Relaxed structures: Sn2As2Te5

Biaxial strain was applied to Sn2As2Te5 in the (0001) plane. Positive strain is tensile. Indices refer to the conventional cell of the ordered crystal (P-3m1). The atoms and the rest of the lattice relaxed, so that the only stress is the imposed one.

Sn2As2Te5 (P-3m1), relaxed in LDA (CP2K):
{"group": "P-3m1", "cell": {"a": 4.205, "c": 16.762}, "sites": [["As", "2c", 0, 0, 0.3322], ["Sn", "2d", "1/3", "2/3", 0.1145], ["Te", "1a", 0, 0, 0], ["Te", "2d", "1/3", "2/3", 0.4202], ["Te", "2d", "1/3", "2/3", 0.7739]]}

Sn2As2Te5 (P-3m1), -2% biaxial strain in the (0001) plane, relaxed in r2SCAN+rVV10 (our DFT code):
{"group": "P-3m1", "cell": {"a": 4.143, "c": 17.698}, "sites": [["As", "2c", 0, 0, 0.3259], ["Sn", "2d", "1/3", "2/3", 0.1124], ["Te", "1a", 0, 0, 0], ["Te", "2d", "1/3", "2/3", 0.4104], ["Te", "2d", "1/3", "2/3", 0.7788]]}

Sn2As2Te5 (P-3m1), -2% biaxial strain in the (0001) plane, relaxed in rVV10 (our DFT code):
{"group": "P-3m1", "cell": {"a": 4.25, "c": 17.7}, "sites": [["As", "2c", 0, 0, 0.3326], ["Sn", "2d", "1/3", "2/3", 0.1144], ["Te", "1a", 0, 0, 0], ["Te", "2d", "1/3", "2/3", 0.4186], ["Te", "2d", "1/3", "2/3", 0.774]]}

Sn2As2Te5 (P-3m1), -2% biaxial strain in the (0001) plane, relaxed in LDA (CP2K):
{"group": "P-3m1", "cell": {"a": 4.121, "c": 17.173}, "sites": [["As", "2c", 0, 0, 0.3298], ["Sn", "2d", "1/3", "2/3", 0.1136], ["Te", "1a", 0, 0, 0], ["Te", "2d", "1/3", "2/3", 0.4175], ["Te", "2d", "1/3", "2/3", 0.7756]]}

Sn2As2Te5 (P-3m1), -1% biaxial strain in the (0001) plane, relaxed in r2SCAN+rVV10 (our DFT code):
{"group": "P-3m1", "cell": {"a": 4.185, "c": 17.491}, "sites": [["As", "2c", 0, 0, 0.327], ["Sn", "2d", "1/3", "2/3", 0.1128], ["Te", "1a", 0, 0, 0], ["Te", "2d", "1/3", "2/3", 0.4115], ["Te", "2d", "1/3", "2/3", 0.7782]]}

Sn2As2Te5 (P-3m1), -1% biaxial strain in the (0001) plane, relaxed in rVV10 (our DFT code):
{"group": "P-3m1", "cell": {"a": 4.293, "c": 17.494}, "sites": [["As", "2c", 0, 0, 0.3336], ["Sn", "2d", "1/3", "2/3", 0.1147], ["Te", "1a", 0, 0, 0], ["Te", "2d", "1/3", "2/3", 0.4196], ["Te", "2d", "1/3", "2/3", 0.7733]]}

Sn2As2Te5 (P-3m1), -1% biaxial strain in the (0001) plane, relaxed in LDA (CP2K):
{"group": "P-3m1", "cell": {"a": 4.163, "c": 16.963}, "sites": [["As", "2c", 0, 0, 0.3311], ["Sn", "2d", "1/3", "2/3", 0.1141], ["Te", "1a", 0, 0, 0], ["Te", "2d", "1/3", "2/3", 0.4189], ["Te", "2d", "1/3", "2/3", 0.7747]]}

Sn2As2Te5 (P-3m1), +1% biaxial strain in the (0001) plane, relaxed in r2SCAN+rVV10 (our DFT code):
{"group": "P-3m1", "cell": {"a": 4.27, "c": 17.072}, "sites": [["As", "2c", 0, 0, 0.3293], ["Sn", "2d", "1/3", "2/3", 0.1137], ["Te", "1a", 0, 0, 0], ["Te", "2d", "1/3", "2/3", 0.4141], ["Te", "2d", "1/3", "2/3", 0.7766]]}

Sn2As2Te5 (P-3m1), +1% biaxial strain in the (0001) plane, relaxed in rVV10 (our DFT code):
{"group": "P-3m1", "cell": {"a": 4.38, "c": 17.113}, "sites": [["As", "2c", 0, 0, 0.3355], ["Sn", "2d", "1/3", "2/3", 0.1153], ["Te", "1a", 0, 0, 0], ["Te", "2d", "1/3", "2/3", 0.4215], ["Te", "2d", "1/3", "2/3", 0.7721]]}

Sn2As2Te5 (P-3m1), +1% biaxial strain in the (0001) plane, relaxed in LDA (CP2K):
{"group": "P-3m1", "cell": {"a": 4.247, "c": 16.569}, "sites": [["As", "2c", 0, 0, 0.3333], ["Sn", "2d", "1/3", "2/3", 0.1149], ["Te", "1a", 0, 0, 0], ["Te", "2d", "1/3", "2/3", 0.4214], ["Te", "2d", "1/3", "2/3", 0.7731]]}

Sn2As2Te5 (P-3m1), +2% biaxial strain in the (0001) plane, relaxed in r2SCAN+rVV10 (our DFT code):
{"group": "P-3m1", "cell": {"a": 4.312, "c": 16.857}, "sites": [["As", "2c", 0, 0, 0.3308], ["Sn", "2d", "1/3", "2/3", 0.1142], ["Te", "1a", 0, 0, 0], ["Te", "2d", "1/3", "2/3", 0.4156], ["Te", "2d", "1/3", "2/3", 0.7757]]}

Sn2As2Te5 (P-3m1), +2% biaxial strain in the (0001) plane, relaxed in rVV10 (our DFT code):
{"group": "P-3m1", "cell": {"a": 4.423, "c": 16.927}, "sites": [["As", "2c", 0, 0, 0.3364], ["Sn", "2d", "1/3", "2/3", 0.1156], ["Te", "1a", 0, 0, 0], ["Te", "2d", "1/3", "2/3", 0.4223], ["Te", "2d", "1/3", "2/3", 0.7716]]}

Sn2As2Te5 (P-3m1), +2% biaxial strain in the (0001) plane, relaxed in LDA (CP2K):
{"group": "P-3m1", "cell": {"a": 4.289, "c": 16.384}, "sites": [["As", "2c", 0, 0, 0.3343], ["Sn", "2d", "1/3", "2/3", 0.1152], ["Te", "1a", 0, 0, 0], ["Te", "2d", "1/3", "2/3", 0.4223], ["Te", "2d", "1/3", "2/3", 0.7724]]}

Sn2As2Te5 (P-3m1), +2% biaxial strain in the (0001) plane, other dimensions held, relaxed in r2SCAN+rVV10 (our DFT code):
{"group": "P-3m1", "cell": {"a": 4.312, "c": 17.285}, "sites": [["As", "2c", 0, 0, 0.3257], ["Sn", "2d", "1/3", "2/3", 0.1125], ["Te", "1a", 0, 0, 0], ["Te", "2d", "1/3", "2/3", 0.4088], ["Te", "2d", "1/3", "2/3", 0.7794]]}

Sn2As2Te5 (P-3m1), +2% biaxial strain in the (0001) plane, other dimensions held, relaxed in rVV10 (our DFT code):
{"group": "P-3m1", "cell": {"a": 4.423, "c": 17.303}, "sites": [["As", "2c", 0, 0, 0.3338], ["Sn", "2d", "1/3", "2/3", 0.1147], ["Te", "1a", 0, 0, 0], ["Te", "2d", "1/3", "2/3", 0.4184], ["Te", "2d", "1/3", "2/3", 0.7736]]}

Sn2As2Te5 (P-3m1), +2% biaxial strain in the (0001) plane, other dimensions held, relaxed in LDA (CP2K):
{"group": "P-3m1", "cell": {"a": 4.289, "c": 16.762}, "sites": [["As", "2c", 0, 0, 0.331], ["Sn", "2d", "1/3", "2/3", 0.1141], ["Te", "1a", 0, 0, 0], ["Te", "2d", "1/3", "2/3", 0.4176], ["Te", "2d", "1/3", "2/3", 0.7749]]}
